Relaxed crystal structures

TiTaN (Pmn21), relaxed in PBEsol:
{"group": "Pmn2_1", "cell": {"a": 2.958, "b": 5.296, "c": 4.784}, "sites": [["N", "2a", 0, 0.2598, 0], ["Ti", "2a", 0, 0.5912, 0.2496], ["Ta", "2a", 0, 0.9098, 0.7595]]}

Ti3NbIr2 (P4/mmm), relaxed in r2SCAN:
{"group": "P4/mmm", "cell": {"a": 3.131, "c": 9.539}, "sites": [["Nb", "1c", 0.5, 0.5, 0], ["Ti", "2g", 0, 0, 0.1747], ["Ir", "2h", 0.5, 0.5, 0.3422], ["Ti", "1b", 0, 0, 0.5]]}

Ti3NbIr2 (Pmmm), relaxed in r2SCAN:
{"group": "Pmmm", "cell": {"a": 2.995, "b": 3.293, "c": 9.48}, "sites": [["Nb", "1f", 0.5, 0.5, 0], ["Ti", "2q", 0, 0, 0.1769], ["Ir", "2t", 0.5, 0.5, 0.3418], ["Ti", "1c", 0, 0, 0.5]]}
